Relaxed structures: P63/m PrBr3(10-11) on Fd-3m Ge(100)

1 cell of PrBr3(10-11) on 4 of Ge(100), with [1-210] along [011]; the film is strained by +0.9% and −2.2% in the plane and +0.3% along its normal. The learned potential PET-MAD placed the film on the substrate, for up to three pairs of terminations. DFT then relaxed up to 6 Å on each side of the interface, with the rest of the substrate held and the rest of the film rigid, and the same atoms of each slab alone.

The interface (30 Br, 64 Ge, 8 H and 10 Pr atoms), relaxed in r2SCAN+rVV10:
112
Lattice="-8.0016 0 0 -4.0008 -8.0016 0 0 0 56" pbc="T T F"
H -10.808 -5.986 6.992
H -9.19 -5.994 6.998
H -6.807 -5.986 6.992
H -5.189 -5.994 6.998
H -6.807 -1.985 6.992
H -5.189 -1.994 6.998
H -2.807 -1.985 6.992
H -1.188 -1.994 6.998
Ge -7.996 -5.992 7.937
Ge -3.996 -5.992 7.937
Ge -7.996 -1.992 7.937
Ge -3.996 -1.992 7.937
Ge -7.998 -7.993 9.314
Ge -3.997 -7.993 9.314
Ge -7.998 -3.993 9.314
Ge -3.997 -3.993 9.314
Ge -9.999 -7.997 10.723
Ge -5.998 -7.997 10.723
Ge -9.999 -3.996 10.723
Ge -5.998 -3.996 10.723
Ge -10.001 -5.997 12.144
Ge -6 -5.997 12.144
Ge -6 -1.996 12.144
Ge -2 -1.996 12.144
Ge -8.002 -6.001 13.561
Ge -4.001 -6.001 13.561
Ge -8.002 -2 13.561
Ge -4.001 -2 13.561
Ge -8.002 -4.001 14.976
Ge -4.001 -4.001 14.976
Ge -4.001 0 14.976
Ge 0 0 14.976
Ge -6.001 -4.001 16.39
Ge -2 -4.001 16.39
Ge -6.001 0 16.39
Ge -2 0 16.39
Ge -10.002 -6.001 17.804
Ge -6.001 -6.001 17.804
Ge -6.001 -2 17.804
Ge -2 -2 17.804
Ge -8.002 -6.001 19.219
Ge -4.001 -6.001 19.219
Ge -8.002 -2 19.219
Ge -4.001 -2 19.219
Ge -8.002 -4.001 20.634
Ge -4.001 -4.001 20.634
Ge -4.001 0 20.634
Ge 0 0 20.634
Ge -6.001 -4.001 22.048
Ge -2 -4.001 22.048
Ge -6.001 0 22.048
Ge -2 0 22.048
Ge -10.002 -6.001 23.462
Ge -6.001 -6.001 23.462
Ge -6.001 -2 23.462
Ge -2 -2 23.462
Ge -3.994 -6.098 24.892
Ge -8.008 -5.966 24.881
Ge -4.009 -2.058 24.889
Ge -7.989 -1.905 24.882
Ge -7.921 -3.892 26.24
Ge -4.01 -0.013 26.238
Ge -3.975 -4.121 26.279
Ge -0.057 -0.005 26.483
Ge -1.933 -3.861 27.621
Ge -5.979 -4.181 27.742
Ge -6.17 -7.99 27.834
Ge -5.939 -0.044 27.832
Ge -9.092 -5.904 28.758
Ge -5.082 -2.173 28.87
Ge -2.554 -2.007 29.231
Ge -6.552 -6.025 29.367
Br -2.801 -5.089 30.654
Br -8.019 -0.221 30.824
Br -5.939 -2.935 31.338
Pr -9.113 -2.744 31.888
Pr -5.129 -5.886 32.384
Br -8.151 -5.529 32.667
Br -2.437 -0.453 33.36
Br -3.256 -3.764 33.812
Br -10.977 -7.253 34.167
Br -7.802 -2.579 34.646
Br -5.941 -5.453 35.372
Pr -9.105 -5.186 35.573
Pr -1.079 -0.219 36.193
Br -8.239 -7.992 36.375
Br -2.361 -2.81 37.134
Br -3.218 -6.129 37.566
Br -6.953 -1.638 37.921
Br -7.81 -4.958 38.352
Br -5.929 -7.774 39.114
Pr -9.092 -7.547 39.296
Pr -9.081 -2.577 39.933
Br -4.238 -2.349 40.116
Br -10.363 -5.168 40.875
Br -7.219 -0.485 41.306
Br -6.953 -3.996 41.662
Br -7.81 -7.316 42.092
Br -1.928 -2.13 42.855
Pr -5.091 -1.903 43.036
Pr -9.079 -4.934 43.709
Br -4.226 -4.726 43.877
Br -10.387 -7.563 44.621
Br -7.16 -2.932 45.176
Br -6.936 -6.462 45.39
Br -3.797 -1.806 45.843
Br -9.942 -4.61 46.683
Pr -5.088 -4.535 46.891
Pr -9.1 -7.531 47.366
Br -3.931 -7.093 48.154
Br -5.508 -2.24 48.814
Br -7.218 -5.808 48.879

The strained slab of P63/m PrBr3(10-11) alone (30 Br and 10 Pr atoms), relaxed in r2SCAN+rVV10:
40
Lattice="-8.0016 0 0 -4.0008 -8.0016 0 0 0 32" pbc="T T F"
Br -2.904 -4.426 6.836
Br -0.556 -0.051 6.931
Br -6.202 -3.167 7.621
Pr -9.038 -2.744 8.327
Pr -5.04 -5.74 8.797
Br -8.183 -5.657 8.997
Br -2.341 -0.464 9.826
Br -3.199 -3.789 10.282
Br -10.97 -7.308 10.489
Br -7.76 -2.672 11.041
Br -5.907 -5.5 11.762
Pr -9.062 -5.288 11.931
Pr -1.043 -0.303 12.581
Br -4.202 -0.075 12.764
Br -2.325 -2.894 13.523
Br -3.182 -6.213 13.954
Br -6.916 -1.722 14.31
Br -7.774 -5.042 14.74
Br -5.893 -7.858 15.503
Pr -9.056 -7.631 15.684
Pr -9.045 -2.661 16.322
Br -4.202 -2.433 16.504
Br -10.326 -5.252 17.263
Br -7.182 -0.57 17.695
Br -6.916 -4.08 18.05
Br -7.774 -7.4 18.481
Br -1.892 -2.214 19.243
Pr -5.055 -1.987 19.424
Pr -9.043 -5.018 20.097
Br -4.19 -4.81 20.266
Br -10.351 -7.647 21.01
Br -7.124 -3.016 21.565
Br -6.9 -6.546 21.778
Br -3.76 -1.89 22.232
Br -9.906 -4.694 23.071
Pr -5.052 -4.619 23.28
Pr -9.063 -7.615 23.754
Br -3.895 -7.177 24.542
Br -5.472 -2.325 25.203
Br -7.181 -5.892 25.268
